Relaxed structures: amorphous Si89Y11 oxynitride with 62% N

A learned potential made each cell by melting and quenching, and DFT then relaxed it at 0 K.

A cell of the glass, with its volume free (N36O22Si35Y4), relaxed in r2SCAN+rVV10:
97
Lattice="10.5494 0 0 0 10.5494 0 0 0 10.5494" pbc="T T T"
N 5.893 0.153 0.041
O 2.821 3.982 0.467
Si 2.151 5.432 0.712
O 3.466 6.45 0.782
N 4.495 1.948 1.014
O 9.53 6.122 1.017
N 1.225 0.006 1.337
Si 4.842 0.352 1.406
O 10.092 2.024 1.393
N 7.523 4.438 1.54
N 6.885 8.627 1.465
Si 2.246 9.186 1.568
O 3.795 9.718 1.592
Si 3.533 3.167 1.718
Si 5.876 4.979 1.701
O 8.287 0.368 2.239
Si 0.858 1.43 2.16
Si 8.793 5.323 2.226
O 1.507 5.425 2.184
N 2.191 2.508 2.594
N 4.632 4.174 2.627
Si 7.136 9.882 2.635
N 5.781 6.376 2.665
Si 6.993 7.494 2.745
O 5.794 0.287 2.772
N 2.063 8.319 2.996
N 9.735 4.337 3.172
O 8.336 6.63 3.162
Y 8.797 2.262 3.396
Si 0.632 5.076 3.47
O 7.233 8.741 3.849
Si 4.86 5.487 3.879
N 0.47 1.339 3.966
Si 3.358 7.982 4.185
Si 0.874 8.12 4.2
Si 1.827 2.427 4.282
O 6.857 2.561 4.266
N 3.598 6.379 4.359
N 0.5 6.443 4.521
N 10.153 9.116 4.49
N 4.363 9.25 4.539
O 1.32 4.085 4.733
Y 4.986 1.115 4.823
N 6.044 5.087 5.126
Si 10.439 0.091 5.167
O 2.973 1.897 5.192
O 2.038 8.344 5.44
N 8.922 0.856 5.643
Si 6.603 3.489 5.594
Y 8.88 7.29 5.611
Si 0.899 5.469 5.937
Si 5.054 9.064 6.044
N 6.251 10.226 6.154
N 5.38 2.639 6.351
N 8.107 3.492 6.622
O 2.27 5.866 6.642
N 0.98 10.524 6.569
Si 6.022 5.963 6.658
Si 7.808 10.347 6.685
N 5.327 7.519 6.77
N 10.129 5.464 6.871
Si 2.07 9.208 6.888
Si 8.844 2.008 6.974
N 7.604 6.15 7.089
N 8.692 8.979 7.132
N 3.721 9.312 7.337
Si 8.661 4.936 7.5
Si 4.578 3.248 7.648
O 10.298 2.132 7.722
N 5.005 4.988 7.668
Si 3.329 5.306 7.698
O 2.963 3.719 7.838
O 7.948 0.979 7.924
O 1.343 8.165 7.963
Si 0.69 0.802 8.079
Si 4.473 8.02 8.159
Si 9.173 8.942 8.729
N 3.414 6.701 8.819
O 4.752 2.25 8.893
N 1.965 0.829 9.132
N 10.22 10.255 9.237
N 8.728 4.861 9.331
O 9.64 7.495 9.303
Si 1.817 7.434 9.351
N 5.34 7.997 9.684
O 7.876 9.357 9.693
N 1.087 5.982 9.988
Si 9.867 6.039 9.985
N 7.094 2.64 10.142
Si 1.223 10.286 10.14
Si 5.598 1.861 10.169
Si 4.65 6.474 10.182
Si 7.363 4.292 10.316
Si 6.447 9.08 10.42
Y 8.61 0.983 10.507
N 5.762 5.22 10.524
N 1.896 8.68 10.489

A cell of the glass, with its volume free (N37O22Si35Y5), relaxed in r2SCAN+rVV10:
99
Lattice="10.5993 0 0 0 10.5993 0 0 0 10.5993" pbc="T T T"
N 7.074 5.111 0.225
Si 8.741 4.627 0.33
Si 0.541 6.419 0.495
O 9.57 6.047 0.591
N 4.409 8.889 0.699
Si 3.759 10.464 0.773
N 7.809 0.075 1.146
Si 1.065 9.282 1.112
O 1.323 5.236 1.285
O 1.313 7.67 1.275
N 4.814 0.861 1.642
O 3.228 2.945 1.625
O 2.258 10.365 1.61
N 10.011 1.565 1.76
N 8.455 3.868 1.866
Si 6.935 4.73 2.002
Y 3.788 5.476 2.016
O 5.498 6.827 1.969
Si 6.39 0.377 2.066
Si 9.204 0.077 2.151
N 5.474 3.999 2.21
N 10.325 9.357 2.203
Si 4.971 8.291 2.273
Si 4.741 2.509 2.486
O 6.331 9.33 2.717
Si 9.473 2.931 2.832
O 0.404 3.598 2.907
Si 0.813 5.19 2.917
Y 1.96 1.653 3.116
O 6.515 1.669 3.055
O 7.359 5.737 3.241
N 3.723 8.329 3.304
N 10.163 6.303 3.417
Si 10.293 8.109 3.547
O 8.482 10.595 3.63
N 2.268 5.392 3.667
N 3.987 2.417 4.015
Si 7.477 9.339 4.111
Si 8.537 6.308 4.157
N 8.61 8.059 4.165
N 9.129 2.705 4.474
N 1.075 8.411 4.548
Si 2.837 8.955 4.489
O 2.894 10.581 4.765
N 0.799 1.209 5.081
Y 7.225 1.728 5.134
Si 2.141 4.939 5.23
N 6.455 10.053 5.158
Si 10.466 2.521 5.55
Si 4.098 2.946 5.566
N 1.001 3.829 5.688
O 8.223 5.667 5.65
O 3.633 4.531 5.863
Si 2.107 0.796 6.043
Si 1.429 7.799 6.106
N 3.065 8.411 6.137
O 5.634 3.093 6.234
O 1.819 6.206 6.238
O 3.162 1.988 6.488
Si 6.433 10.106 6.81
O 7.213 0.892 7.191
Si 8.505 5.253 7.218
N 10.222 2.547 7.305
O 7.109 8.727 7.302
Si 0.726 3.934 7.428
N 10.179 5.198 7.493
N 0.475 8.068 7.485
Si 3.439 9.388 7.473
N 4.868 10.287 7.551
N 2.064 10.519 7.586
N 7.766 3.706 7.753
Si 6.05 3.43 7.85
Y 3.398 5.774 7.911
Si 10.22 6.703 8.218
O 5.603 4.999 8.293
N 8.474 6.683 8.299
N 2.071 4.186 8.393
Si 8.987 2.655 8.485
Si 7.461 8.005 8.69
N 5.108 2.475 8.841
N 3.186 8.197 8.777
Si 4.99 0.8 8.887
Si 1.418 8.262 8.956
Si 1.783 0.387 9.266
N 6.008 7.439 9.39
N 8.889 1.233 9.524
N 0.784 6.775 9.499
O 8.279 9.095 9.596
O 6.239 0.16 9.721
N 3.481 0.54 9.817
Si 5.86 5.768 9.827
N 9.599 3.543 9.945
Si 7.824 0.014 10.033
N 1.099 1.711 10.017
Y 3.019 3.008 9.989
Si 4.415 7.754 10.009
N 1.071 9.562 10.009
N 4.16 5.998 10.26
Si 10.124 1.977 10.576

A cell of the glass, with its volume free (N36O22Si35Y4), relaxed in r2SCAN+rVV10:
97
Lattice="10.4348 0 0 0 10.4348 0 0 0 10.4348" pbc="T T T"
N 3.929 1.047 0.338
O 5.71 3.097 0.488
N 2.382 3.5 0.492
Si 0.459 5.93 0.624
Si 2.459 1.786 0.662
N 7.125 5.318 0.727
Si 3.336 4.857 0.77
N 9.112 8.697 0.865
O 4.033 7.899 0.977
Si 8.804 4.73 1.14
N 1.624 8.75 1.056
N 2.084 5.957 1.177
Si 5.894 4.269 1.567
Y 7.124 7.791 1.636
Si 2.58 7.463 1.724
O 5.882 9.746 1.693
Si 10.38 9.346 1.778
O 8.641 3.327 1.872
N 9.766 5.974 1.93
O 4.37 4.669 1.988
Y 3.763 10.022 1.951
N 10.214 0.465 2.274
O 2.264 1.314 2.259
O 6.954 1.555 2.289
Si 6.804 0.054 2.806
Si 7.622 2.834 3.056
Si 0.89 1.173 3.242
N 6.47 4.092 3.168
O 10.416 8.454 3.206
O 3.017 7.458 3.264
N 7.693 9.207 3.259
O 5.825 6.825 3.36
Si 9.962 6.172 3.71
O 0.601 2.689 3.801
O 4.386 9.983 4.028
O 9.348 4.708 4.104
Si 5.705 5.371 4.118
Si 9.06 8.847 4.108
O 4.23 2.155 4.216
N 8.416 2.322 4.438
N 8.725 7.186 4.424
O 6.534 0.571 4.546
N 3.974 5.03 4.509
O 1.371 0.341 4.62
Si 2.806 6.44 4.599
Si 9.811 3.292 4.714
N 1.035 6.297 4.66
Si 4.798 0.811 4.961
Si 3.936 3.442 5.219
Y 5.365 8.297 5.169
Si 8.058 0.923 5.323
N 9.262 10.128 5.269
N 6.495 5.66 5.64
Si 7.912 6.745 5.913
N 3.441 7.424 5.865
Si 0.478 10.217 5.892
N 2.605 3.179 6.243
Si 0.425 6.962 6.205
O 0.669 8.615 6.212
N 5.329 3.297 6.323
N 10.093 3.328 6.341
N 4.725 0.548 6.562
N 9.362 6.339 6.711
N 7.017 8.006 6.686
O 7.719 1.195 6.849
Si 1.092 2.664 6.869
Si 5.688 4.851 6.995
N 0.814 0.924 7.208
O 1.455 6.372 7.329
Si 5.144 1.915 7.433
Si 3.035 6.79 7.378
N 3.975 5.331 7.529
Si 3.089 3.831 7.81
Y 9.262 4.653 7.992
N 1.386 3.689 8.324
N 6.806 4.906 8.292
Si 7.176 8.139 8.34
Si 7.7 0.819 8.447
N 4.067 2.694 8.599
N 6.21 1.524 8.806
Si 0.255 0.694 8.851
N 2.984 7.819 8.905
N 7.823 9.633 8.881
O 9.167 1.4 8.974
O 8.483 7.338 9.064
N 0.266 9.419 9.119
N 5.966 7.459 9.442
Si 6.197 5.665 9.652
Si 1.464 8.329 9.714
Si 9.139 8.775 9.652
O 0.514 6.976 9.822
Si 4.988 2.039 9.899
Si 0.987 3.326 9.928
Si 4.313 7.314 9.87
N 1.052 1.605 10.078
N 4.476 5.611 10.134
N 10.115 4.484 10.354

A cell of the glass, with its volume free (N36O22Si35Y4), relaxed in r2SCAN+rVV10:
97
Lattice="10.6527 0 0 0 10.6527 0 0 0 10.6527" pbc="T T T"
N 6.154 2.341 0.263
N 9.872 3.188 0.595
Y 4.707 3.926 0.839
Si 2.377 8.937 0.962
Y 9.812 0.818 1.057
N 6.162 6.895 1.082
N 9.172 7.663 1.132
Si 7.892 6.462 1.18
Si 6.577 1.078 1.285
Si 2.454 1.439 1.343
N 4.083 8.352 1.311
Si 1.784 6.125 1.376
N 5.689 10.389 1.39
N 3.444 5.728 1.702
N 1.298 7.811 1.7
N 2.704 10.431 1.756
N 3.685 2.376 2.032
Si 0.134 3.49 1.979
N 0.56 5.166 2.042
O 1.01 2.057 2.059
Si 4.631 6.853 2.064
N 7.933 1.321 2.22
Si 4.339 9.952 2.183
Si 10.336 8.194 2.361
O 8.266 5.567 2.5
N 10.101 9.824 2.757
Si 9.831 5.449 3.08
Si 4.371 2.386 3.532
N 10.002 3.784 3.57
O 5.048 6.871 3.607
O 5.728 1.432 3.73
N 10.079 7.041 3.698
Si 7.362 1.244 3.804
N 5.094 3.911 3.843
O 4.266 9.862 3.823
Si 9.586 10.348 4.301
Si 4.819 5.538 4.514
O 7.95 10.541 4.485
O 10.089 1.27 4.645
O 3.444 1.709 4.711
N 7.754 2.65 4.792
Si 9.499 2.792 4.856
Si 6.393 3.637 5.028
Si 3.84 0.11 5.115
N 6.408 5.339 5.291
Si 10.43 7.487 5.28
N 3.401 5.624 5.42
N 10.227 9.239 5.464
O 2.357 10.276 5.658
N 1.395 7.648 5.801
Si 1.152 9.31 6.111
O 5.472 2.931 6.302
O 9.78 6.331 6.272
N 4.908 0.103 6.408
N 10.03 3.518 6.364
Si 2.692 6.806 6.453
Y 3.432 3.961 6.864
Si 6.634 5.874 6.862
Si 9.452 4.964 7.082
N 3.729 7.96 7.131
Si 5.286 1.512 7.16
O 7.885 5.046 7.402
N 6.484 7.465 7.427
O 5.144 5.461 7.535
O 1.216 9.64 7.731
Si 0.001 2.778 7.821
N 8.074 9.905 7.816
N 2.159 5.827 7.887
O 3.835 1.767 8.038
O 1.655 2.909 7.951
Si 4.885 7.105 7.966
Y 3.514 9.939 8.206
N 10.064 1.374 8.303
O 6.422 1.544 8.266
Si 7.151 8.71 8.381
N 10.224 4.639 8.676
Si 9.079 0.139 8.771
Si 0.752 5.959 8.978
N 10.6 7.463 9.102
Si 2.795 2.527 9.186
O 8.044 3.328 9.214
Si 0.799 8.994 9.196
N 3.67 3.983 9.413
Si 3.126 5.598 9.431
O 5.617 8.978 9.361
Si 7.13 2.081 9.6
N 4.398 6.76 9.592
O 7.864 7.902 9.629
N 10.043 9.749 9.922
N 2.273 9.055 9.954
O 8.127 0.825 10.071
Si 9.118 4.142 10.115
Si 9.371 8.129 10.154
N 2.274 1.544 10.344
N 1.716 5.766 10.353
O 8.284 5.462 10.581
Si 5.223 7.892 10.597

A cell of the glass, with its volume free (N37O24Si36Y5), relaxed in r2SCAN+rVV10:
102
Lattice="10.732 0 0 0 10.732 0 0 0 10.732" pbc="T T T"
Si 2.851 5.869 0.026
O 8.355 10.588 0.097
Y 10.725 7.117 0.195
O 3.994 9.506 0.369
Si 4.998 10.71 0.609
O 2.504 7.383 0.686
O 1.828 1.935 0.875
N 9.931 2.557 0.87
N 8.723 8.027 0.888
O 7.203 1.835 1.237
O 2.414 4.839 1.173
O 4.168 1.14 1.356
Y 4.441 4.194 1.673
O 6.042 10.067 1.668
Si 0.722 9.685 1.753
Si 2.662 1.128 1.973
Si 9.774 3.167 2.433
N 0.351 7.993 2.399
Si 9.336 8.54 2.377
N 9.902 10.197 2.384
N 2.037 10.383 2.407
O 10.54 4.631 2.643
O 4.884 6.09 2.641
Si 7.028 2.202 2.824
N 8.174 3.458 3.07
N 5.516 2.784 3.194
Si 6.11 10.132 3.257
Si 4.55 7.434 3.354
N 2.855 1.89 3.514
N 10.494 1.951 3.502
Si 9.446 0.533 3.639
N 7.62 0.626 3.571
N 3.042 7.984 3.703
N 5.962 8.395 3.742
Si 1.358 7.715 3.84
O 8.602 8.243 3.765
Si 4.517 1.942 4.236
Si 0.217 4.838 4.211
N 5.06 0.244 4.288
Si 1.314 2.18 4.326
O 7.449 6.004 4.383
Si 7.95 4.446 4.502
Y 2.915 10.213 4.531
O 1.39 3.782 4.609
Si 7.327 7.627 4.604
N 0.945 6.282 4.708
O 0.845 8.925 4.922
N 9.551 4.453 5.143
O 9.566 0.129 5.269
O 6.941 3.626 5.511
O 4.978 5.346 5.563
N 1.376 1.283 5.759
N 4.372 2.547 5.834
Y 7.091 10.603 5.799
Si 5.427 3.829 6.149
N 7.363 8.379 6.123
Si 1.315 6.096 6.39
Si 10.627 0.78 6.451
N 2.782 9.394 6.522
Si 1.144 9.004 6.582
Si 9.825 3.84 6.709
N 9.786 2.121 7.078
Si 4.617 5.899 7.072
N 2.95 6.193 7.07
N 0.525 4.736 7.189
N 0.844 7.495 7.292
N 0.271 10.198 7.53
Y 2.715 2.412 7.555
O 5.556 7.097 7.63
N 7.29 0.918 7.651
N 8.442 4.004 7.713
Si 7.061 7.802 7.691
O 5.171 10.051 7.656
N 5.118 4.379 7.817
Si 3.533 9.874 7.911
Si 8.307 2.254 8.033
O 8.234 6.718 8.052
Si 2.244 7.18 8.289
O 3.032 0.574 8.511
Si 6.395 10.562 8.667
Si 8.325 5.285 8.801
Si 0.616 4.76 8.938
N 3.01 8.534 8.951
N 7.14 9.002 9.016
Si 0.129 10.107 9.286
N 1.18 3.27 9.366
O 9.77 8.859 9.428
Si 5.455 4.675 9.541
N 1.606 6.083 9.498
O 9.847 5.336 9.586
N 8.033 2.296 9.707
O 7.029 5.218 9.732
N 10.511 0.912 9.878
N 5.791 0.625 10.024
N 4.369 5.754 10.183
Si 8.348 9.052 10.292
Si 6.519 2.144 10.482
N 5.382 3.317 10.524
Si 0.624 2.264 10.585
Si 2.693 8.772 10.591
Si 9.038 1.348 10.701
N 1.089 9.432 10.713

A cell of the glass, with its volume free (N36O22Si35Y4), relaxed in r2SCAN+rVV10:
97
Lattice="10.4507 0 0 0 10.4507 0 0 0 10.4507" pbc="T T T"
Si 3.045 1.86 0.116
O 6.12 3.482 0.072
Si 6.033 1.792 0.207
Si 1.13 4.071 0.566
Y 7.713 5.209 0.665
O 0.109 2.889 0.938
N 2.778 3.396 0.942
N 9.669 0.247 1.166
Si 2.812 9.505 1.238
Si 5.844 9.599 1.173
O 2.931 0.666 1.275
Si 2.674 6.127 1.284
O 4.354 8.872 1.284
N 5.851 0.765 1.522
N 1.121 5.567 1.488
N 9.04 7.257 1.609
Si 10.002 1.773 2.017
N 9.217 4.739 2.212
O 6.416 6.614 2.164
Si 10.127 6.125 2.297
O 6.966 9.06 2.259
N 1.654 8.87 2.37
Si 3.69 3.812 2.498
N 3.754 5.663 2.463
Si 0.228 10.034 2.533
Si 7.754 7.636 2.577
N 5.334 3.413 2.754
N 8.59 2.227 2.886
N 0.709 1.111 3.07
Si 5.054 6.502 3.112
Y 6.814 1.045 3.485
Si 9.013 3.737 3.513
O 2.755 3.402 3.709
O 4.646 7.958 3.702
N 0.353 6.515 3.906
Si 1.091 8.1 3.918
N 10.155 9.14 3.937
Si 6.11 3.936 4.109
N 7.971 7.446 4.319
N 7.734 4.467 4.355
N 5.67 5.667 4.489
N 10.314 3.741 4.706
Y 1.701 2.062 4.892
Si 7.431 5.997 5.007
Si 8.847 8.851 5.017
Si 4.045 8.496 5.124
N 7.688 10.062 5.099
O 6.154 2.646 5.177
Si 0.434 5.327 5.176
N 2.302 8.168 5.183
N 4.82 9.946 5.498
O 1.998 5.49 5.603
O 4.221 4.595 6.238
Si 5.235 5.84 6.158
Si 6.464 9.939 6.211
Si 2.618 6.811 6.264
N 4.303 7.238 6.337
Si 9.796 3.397 6.427
O 9.451 8.49 6.497
N 3.504 1.922 6.563
N 6.891 5.954 6.647
O 8.293 2.793 6.684
N 10.074 5.133 6.745
Si 6.725 2.413 6.782
Si 4.372 0.525 6.926
N 0.515 2.301 6.892
N 6.136 0.866 7.13
Si 4.097 3.313 7.268
O 6.486 8.811 7.446
N 5.775 3.327 7.805
O 2.433 6.601 7.871
Si 10.036 8.808 8.019
N 3.729 9.827 8.014
N 0.804 10.022 8.012
Si 0.61 1.371 8.276
Si 7.334 5.924 8.331
Si 10.121 5.602 8.461
O 10.41 7.275 8.525
N 3.636 4.129 8.74
Si 2.306 10.145 8.831
O 7.79 7.36 8.941
Y 4.388 7.846 8.947
Si 7.333 8.866 8.858
N 8.619 5.036 9.018
Si 2.527 5.395 9.044
N 8.795 9.647 8.975
O 9.774 1.643 9.211
Si 5.333 4.207 9.19
N 5.871 5.797 9.212
N 2.024 1.35 9.302
N 0.97 4.751 9.36
O 4.564 1.676 9.919
Si 8.941 0.542 10.047
O 7.451 1.271 10.029
O 2.386 9.115 10.141
O 6.2 9.096 10.056
N 3.212 6.401 10.239
